Relaxed point defects in La3SnO6 (R-3)

Each is one defect in a periodic cell, named by the atoms that it adds and removes. Nearby atoms may have rearranged, and its site needn't be the most stable one. Unless it was free, the lattice is the bulk crystal's, which may come from another functional.

One interstitial Ni atom (La18NiO36Sn6, charge +2), loosely relaxed in r2SCAN:
61
Lattice="5.1497 -8.9196 0 -5.1497 -8.9196 0 0 0 -11.4401" pbc="T T T"
O -0.978 -9.617 -10.666
O -1.307 -13.593 -10.601
O 1.902 -12.308 -10.642
O 0.65 -1.643 -10.58
O 3.46 -8.66 -10.385
O -4.099 -7.635 -10.274
La -2.482 -5.72 -9.995
La 1.502 -3.932 -9.986
La 0.888 -8.296 -9.936
Sn 0.088 -12.194 -9.469
La 3.493 -10.901 -9.319
La -0.994 -15.544 -9.129
La -2.692 -9.292 -9.09
O -0.648 -4.441 -9.023
O -1.073 -7.289 -8.853
O 1.682 -6.164 -8.942
O 0.865 -14.008 -8.556
O 1.54 -10 -8.516
O -3.097 -11.42 -8.201
Sn 0.026 -5.934 -7.653
Ni 0.329 -2.149 -7.532
O 3.72 -10.963 -6.908
O -0.81 -15.638 -6.849
O -2.751 -9.15 -6.589
O 0.702 -7.535 -6.476
O -1.626 -5.687 -6.387
O 1.066 -4.697 -6.3
La 1.659 -9.935 -6.167
La 1 -14.285 -6.137
La -2.442 -11.574 -5.962
Sn -4.781 -9.064 -5.779
La -1.356 -7.896 -5.263
La 2.561 -6.358 -5.324
La -0.925 -3.678 -5.242
O -0.526 -10.329 -4.952
O -0.968 -13.271 -4.932
O 1.756 -12.181 -4.895
O 2.634 -8.581 -4.568
O -3.563 -7.064 -4.632
O 0.918 -2.146 -4.541
Sn 0.054 -11.899 -3.703
O -1.124 -7.396 -2.923
O 1.874 -6.188 -2.949
O -0.676 -4.206 -2.902
O 0.67 -13.466 -2.395
O -1.683 -11.694 -2.445
O 1.025 -10.575 -2.355
La -3.509 -6.818 -2.386
La 2.496 -8.569 -2.331
La 1.006 -2.438 -2.245
Sn 0.033 -5.949 -1.888
La -1.579 -13.982 -1.493
La 2.589 -12.248 -1.502
La -1.031 -9.459 -1.465
O -3.481 -9.095 -1.491
O -0.632 -16.245 -1.432
O 4.059 -10.28 -1.433
O 0.687 -7.68 -0.845
O -1.826 -5.649 -0.84
O 1.205 -4.507 -0.848
Sn 0 -17.819 -0.168

One interstitial Ni atom (La18NiO36Sn6, charge +4), loosely relaxed in r2SCAN:
61
Lattice="5.1497 -8.9196 0 -5.1497 -8.9196 0 0 0 -11.4401" pbc="T T T"
O -0.848 -9.576 -10.796
O 2.049 -12.406 -10.693
O -1.301 -13.721 -10.585
O 3.455 -8.656 -10.391
O 0.633 -1.63 -10.399
O -4.083 -7.596 -10.311
La 0.929 -8.257 -9.989
La -2.46 -5.721 -9.98
La 1.538 -4.004 -9.933
Sn 0.058 -12.247 -9.575
La 3.507 -10.961 -9.328
La -2.58 -9.361 -9.252
La -0.954 -15.651 -9.051
O -0.633 -4.45 -8.921
O -1.028 -7.317 -8.79
O 1.736 -6.209 -8.769
O 0.795 -14.041 -8.491
O 1.585 -9.916 -8.476
O -2.498 -11.592 -8.4
Sn 0.01 -5.949 -7.584
Ni 0.389 -1.115 -7.196
O 3.86 -10.781 -6.991
O -3.066 -9.231 -6.868
O -0.718 -15.894 -6.594
O 0.662 -7.509 -6.268
O -1.681 -5.714 -6.305
O 1.025 -4.588 -6.275
La 1.66 -9.839 -6.238
La 1.01 -14.251 -6.147
La -2.538 -11.514 -6.136
Sn -0.051 -17.601 -5.357
La -1.522 -7.997 -5.356
La 2.513 -6.216 -5.28
La -0.956 -3.571 -5.297
O -1.005 -13.217 -5.085
O 1.731 -12.12 -5.076
O -0.583 -10.287 -5.087
O 3.222 -8.592 -4.587
O -3.879 -7.37 -4.573
O 0.613 -1.667 -4.475
Sn 0.034 -11.875 -3.816
O -1.162 -7.35 -3.054
O 1.903 -6.23 -3
O -0.622 -4.187 -2.981
O 0.689 -13.477 -2.545
O -1.669 -11.686 -2.548
O 1.083 -10.551 -2.524
La 2.573 -8.572 -2.278
La -3.503 -6.837 -2.279
La 1.017 -2.398 -2.274
Sn 0.044 -5.935 -1.959
La -0.97 -9.434 -1.576
La -1.564 -13.977 -1.491
La 2.609 -12.279 -1.535
O -0.617 -16.271 -1.438
O 4.082 -10.297 -1.356
O -3.45 -9.121 -1.406
O 0.721 -7.662 -0.945
O -1.783 -5.685 -0.873
O 1.236 -4.524 -0.885
Sn -5.132 -8.914 -0.117

One interstitial Ni atom (La18NiO36Sn6), loosely relaxed in r2SCAN:
61
Lattice="5.1497 -8.9196 0 -5.1497 -8.9196 0 0 0 -11.4401" pbc="T T T"
O 2.471 -12.247 -10.696
O -1.604 -14.028 -10.574
O -0.843 -9.783 -10.582
O 3.486 -8.721 -10.167
O -4.135 -7.603 -10.189
O 0.663 -1.635 -10.246
La 0.99 -8.316 -9.96
La -2.589 -5.577 -9.981
La 1.602 -4.028 -9.918
Sn -0.107 -11.668 -9.724
La 3.622 -10.99 -9.209
La -2.663 -9.254 -9.18
La -0.957 -15.579 -8.987
O -1.103 -7.293 -8.912
O -0.611 -4.431 -8.938
O 1.666 -6.278 -8.811
O -1.991 -11.586 -8.585
O 1.245 -10.314 -8.566
O 0.813 -14.141 -8.421
Sn -0.042 -5.978 -7.651
O -3.038 -9.298 -6.853
Ni 0.328 -0.976 -6.898
O 3.787 -10.655 -6.85
O 1.064 -4.619 -6.484
O -0.826 -15.838 -6.444
O 0.56 -7.537 -6.388
O -1.637 -5.645 -6.345
La -2.47 -11.589 -6.193
La 1.547 -9.877 -6.192
La 1.017 -14.155 -6.137
La -1.614 -8.009 -5.358
La -0.852 -3.537 -5.311
La 2.407 -6.212 -5.236
Sn -0.198 -17.355 -5.052
O -1.021 -13.205 -5.076
O 1.736 -12.072 -5.056
O -0.612 -10.345 -5.119
O 2.671 -8.529 -4.69
O -3.678 -6.996 -4.716
O 1.091 -2.491 -4.551
Sn 0.016 -11.891 -3.8
O -1.532 -7.921 -3.095
O 2.3 -6.217 -2.933
O -0.751 -3.942 -2.941
O 0.653 -13.476 -2.564
O 1.074 -10.567 -2.575
O -1.604 -11.661 -2.464
La 2.633 -8.567 -2.312
La -3.532 -6.927 -2.326
La 1.062 -2.346 -2.304
Sn 0.052 -5.722 -1.901
La 2.565 -12.244 -1.528
La -0.916 -9.495 -1.528
La -1.503 -13.966 -1.419
O -0.59 -16.29 -1.27
O 4.124 -10.252 -1.296
O -3.428 -9.158 -1.207
O -2.225 -5.639 -0.869
O 0.947 -8.218 -0.777
O 1.321 -4.251 -0.842
Sn 0.006 -0.016 -0.019

One interstitial Ni atom (La18NiO36Sn6, charge -2), loosely relaxed in r2SCAN:
61
Lattice="5.1497 -8.9196 0 -5.1497 -8.9196 0 0 0 -11.4401" pbc="T T T"
O 1.602 -11.996 -10.672
O -1.217 -13.402 -10.503
O -0.881 -10.088 -10.455
O 3.485 -8.463 -10.375
O -4.078 -7.585 -10.161
O -0.88 -3.961 -10.207
O 0.645 -1.439 -10.225
La 0.949 -8.252 -10.006
La -2.51 -5.64 -9.933
La 1.435 -3.841 -9.948
La 3.439 -10.774 -9.485
Sn -0.069 -11.842 -9.386
La -0.936 -15.397 -9.057
La -2.672 -9.306 -9.039
O 1.724 -6.187 -9.017
O -1.059 -7.43 -8.933
O 1.59 -9.729 -8.468
O 1.028 -14.301 -8.338
O -2.712 -11.552 -8.293
Ni -0.941 -4.011 -8.084
Sn 0.094 -6.065 -7.674
O 3.523 -11.441 -7.185
O -1.018 -15.446 -6.809
O -2.869 -9.199 -6.674
O 0.69 -7.492 -6.36
La 1.783 -9.988 -6.211
La 0.974 -14.305 -6.063
La -2.503 -11.616 -6.044
Sn -4.925 -9.028 -5.906
O 1.269 -4.536 -5.672
O -1.958 -5.824 -5.3
La -1.419 -8.044 -5.211
La -0.941 -3.775 -5.21
O -0.472 -10.355 -5.145
La 2.599 -6.312 -5.137
O -0.959 -13.224 -5.002
O 1.765 -12.125 -5.011
O -4.144 -7.539 -4.692
O 0.75 -1.798 -4.656
O 2.778 -8.653 -4.558
Sn 0.095 -11.875 -3.827
O -1.422 -7.958 -2.949
O 2.115 -6.203 -2.696
O -0.587 -4.021 -2.736
O 0.663 -13.471 -2.6
O -1.632 -11.635 -2.61
O 1.102 -10.653 -2.49
La -3.487 -6.911 -2.46
La 1.043 -2.27 -2.359
La 2.635 -8.637 -2.267
Sn 0.308 -5.646 -1.611
O -0.525 -16.212 -1.374
La -1.373 -13.855 -1.401
La 2.546 -12.306 -1.368
La -0.924 -9.619 -1.419
O -3.44 -9.136 -1.278
O 4.154 -10.253 -1.235
O 1.616 -4.043 -0.891
O 0.912 -8.404 -0.814
O -2.629 -5.595 -0.795
Sn -5.08 -8.807 -0.043

One interstitial Ni atom (La18NiO36Sn6, charge -1, atomic moments summing to 0.6 μB), relaxed in r2SCAN:
61
Lattice="5.1497 -8.9196 0 -5.1497 -8.9196 0 0 0 -11.4401" pbc="T T T"
O 2.597 -12.234 -10.694
O -1.585 -14.067 -10.598
O -0.868 -9.748 -10.593
O 0.702 -1.645 -10.325
O 3.501 -8.749 -10.147
O -4.144 -7.638 -10.147
La 1 -8.335 -9.977
La -2.595 -5.577 -9.983
La 1.654 -4.01 -9.914
Sn -0.067 -11.669 -9.787
La 3.707 -10.99 -9.169
La -2.68 -9.257 -9.144
La -0.953 -15.593 -8.986
O -0.561 -4.439 -8.964
O -1.101 -7.301 -8.923
O 1.675 -6.291 -8.853
O -1.894 -11.608 -8.61
O 1.228 -10.361 -8.608
O 0.798 -14.088 -8.445
Sn -0.031 -5.983 -7.68
O 3.769 -10.699 -6.806
O -3 -9.318 -6.826
Ni 0.336 -1.001 -6.799
O -0.884 -15.764 -6.482
O 1.074 -4.646 -6.485
O 0.564 -7.538 -6.431
O -1.629 -5.623 -6.384
La 1.001 -14.138 -6.161
La -2.483 -11.602 -6.208
La 1.551 -9.894 -6.216
La -1.576 -7.998 -5.363
La -0.852 -3.571 -5.279
La 2.38 -6.206 -5.197
O -1.043 -13.188 -5.07
O 1.724 -12.08 -5.072
O -0.615 -10.339 -5.122
Sn -0.242 -17.231 -4.993
O -3.597 -6.979 -4.806
O 2.526 -8.533 -4.699
O 1.087 -2.551 -4.535
Sn 0.006 -11.875 -3.808
O -1.423 -7.785 -3.07
O -0.696 -4.1 -2.867
O 1.976 -6.168 -2.829
O 0.615 -13.468 -2.622
O 1.084 -10.586 -2.577
O -1.6 -11.618 -2.467
La 2.659 -8.6 -2.351
La -3.592 -6.925 -2.397
La 1.072 -2.353 -2.293
Sn 0.17 -5.733 -1.69
La 2.547 -12.29 -1.51
La -0.904 -9.457 -1.538
La -1.476 -13.96 -1.42
O 4.143 -10.251 -1.352
O -3.437 -9.125 -1.268
O -0.634 -16.272 -1.222
O 1.023 -8.326 -0.781
O -2.641 -5.62 -0.814
O 1.476 -4.145 -0.824
Sn 0.009 -0.014 -0.034

One interstitial Ni atom (La18NiO36Sn6, charge +1, atomic moments summing to 0.8 μB), loosely relaxed in r2SCAN:
61
Lattice="5.1497 -8.9196 0 -5.1497 -8.9196 0 0 0 -11.4401" pbc="T T T"
O 2.384 -12.253 -10.685
O -1.574 -13.942 -10.584
O -0.818 -9.85 -10.576
O 3.467 -8.705 -10.199
O -4.123 -7.595 -10.219
O 0.629 -1.633 -10.224
La -2.558 -5.598 -9.966
La 0.98 -8.317 -9.935
La 1.564 -4.022 -9.93
Sn -0.107 -11.715 -9.628
La 3.569 -10.987 -9.222
La -2.656 -9.275 -9.202
La -0.956 -15.548 -9.044
O -1.092 -7.327 -8.86
O -0.637 -4.446 -8.899
O 1.659 -6.269 -8.807
O -2.091 -11.601 -8.572
O 1.274 -10.247 -8.483
O 0.855 -14.169 -8.403
Sn -0.041 -6.002 -7.616
Ni 0.362 -1.107 -6.965
O 3.791 -10.741 -6.882
O -3.012 -9.339 -6.882
O -0.871 -15.759 -6.565
O 1.045 -4.637 -6.448
O 0.593 -7.551 -6.306
O -1.657 -5.714 -6.288
La 1.023 -14.147 -6.15
La -2.445 -11.608 -6.186
La 1.585 -9.862 -6.171
Sn -0.216 -17.324 -5.358
La -1.627 -8.045 -5.355
La -0.853 -3.565 -5.292
La 2.419 -6.161 -5.214
O -0.998 -13.204 -5.061
O 1.737 -12.068 -5.073
O -0.578 -10.338 -5.142
O -3.901 -7.095 -4.655
O 2.947 -8.491 -4.646
O 1.075 -2.438 -4.576
Sn 0.039 -11.875 -3.797
O -1.588 -7.938 -3.116
O 2.326 -6.215 -2.934
O -0.756 -3.902 -2.938
O 0.679 -13.452 -2.554
O 1.087 -10.518 -2.602
O -1.592 -11.642 -2.484
La -3.522 -6.908 -2.269
La 1.065 -2.352 -2.314
La 2.614 -8.533 -2.239
Sn 0.038 -5.723 -1.933
La 2.569 -12.225 -1.522
La -0.921 -9.488 -1.512
La -1.505 -13.929 -1.436
O -0.582 -16.287 -1.288
O 4.128 -10.238 -1.309
O -3.427 -9.167 -1.196
O -2.156 -5.625 -0.865
O 1.304 -4.261 -0.862
O 0.901 -8.162 -0.762
Sn 0.005 -0.02 -0.015

One interstitial Ni atom (La18NiO36Sn6, charge +3, atomic moments summing to 0.8 μB), loosely relaxed in r2SCAN:
61
Lattice="5.1497 -8.9196 0 -5.1497 -8.9196 0 0 0 -11.4401" pbc="T T T"
O -0.928 -9.584 -10.765
O 2.47 -12.358 -10.749
O -1.441 -13.775 -10.6
O 3.44 -8.68 -10.424
O 0.64 -1.631 -10.391
O -4.136 -7.59 -10.308
La 0.904 -8.338 -9.973
La -2.507 -5.637 -9.984
La 1.469 -4.019 -9.955
Sn -0.211 -12.16 -9.662
La 3.529 -10.939 -9.258
La -2.639 -9.32 -9.243
La -1.003 -15.61 -9.091
O 1.674 -6.274 -8.887
O -0.646 -4.465 -8.917
O -1.085 -7.332 -8.839
O -2.089 -11.695 -8.598
O 0.676 -13.932 -8.521
O 1.539 -9.96 -8.401
Sn -0.017 -6.003 -7.643
O 3.853 -10.798 -6.888
O -2.96 -9.364 -6.876
Ni 0.399 -1.143 -6.948
O -0.819 -15.722 -6.62
O 1.048 -4.636 -6.478
O -1.689 -5.725 -6.356
O 0.612 -7.512 -6.287
La 1.014 -14.112 -6.18
La -2.41 -11.594 -6.16
La 1.659 -9.837 -6.154
Sn -0.165 -17.291 -5.389
La -1.56 -7.996 -5.367
La -0.86 -3.632 -5.295
La 2.41 -6.131 -5.239
O -0.976 -13.221 -4.968
O 1.732 -12.091 -5.015
O -0.574 -10.289 -5.022
O 3.026 -8.406 -4.587
O -3.823 -7.086 -4.642
O 1.059 -2.496 -4.552
Sn 0.056 -11.86 -3.733
O -1.162 -7.382 -3.064
O 1.873 -6.178 -2.952
O -0.679 -4.244 -2.945
O 1.095 -10.508 -2.48
O 0.695 -13.448 -2.442
O -1.611 -11.681 -2.415
La 2.544 -8.548 -2.265
La -3.504 -6.795 -2.302
La 1.062 -2.475 -2.324
Sn 0.012 -5.957 -1.921
La -1 -9.425 -1.557
La -1.564 -13.978 -1.489
La 2.672 -12.245 -1.533
O 4.135 -10.248 -1.465
O -0.617 -16.243 -1.444
O -3.455 -9.11 -1.448
O 0.708 -7.683 -0.914
O -1.819 -5.765 -0.86
O 1.194 -4.514 -0.846
Sn -5.133 -8.928 -0.154
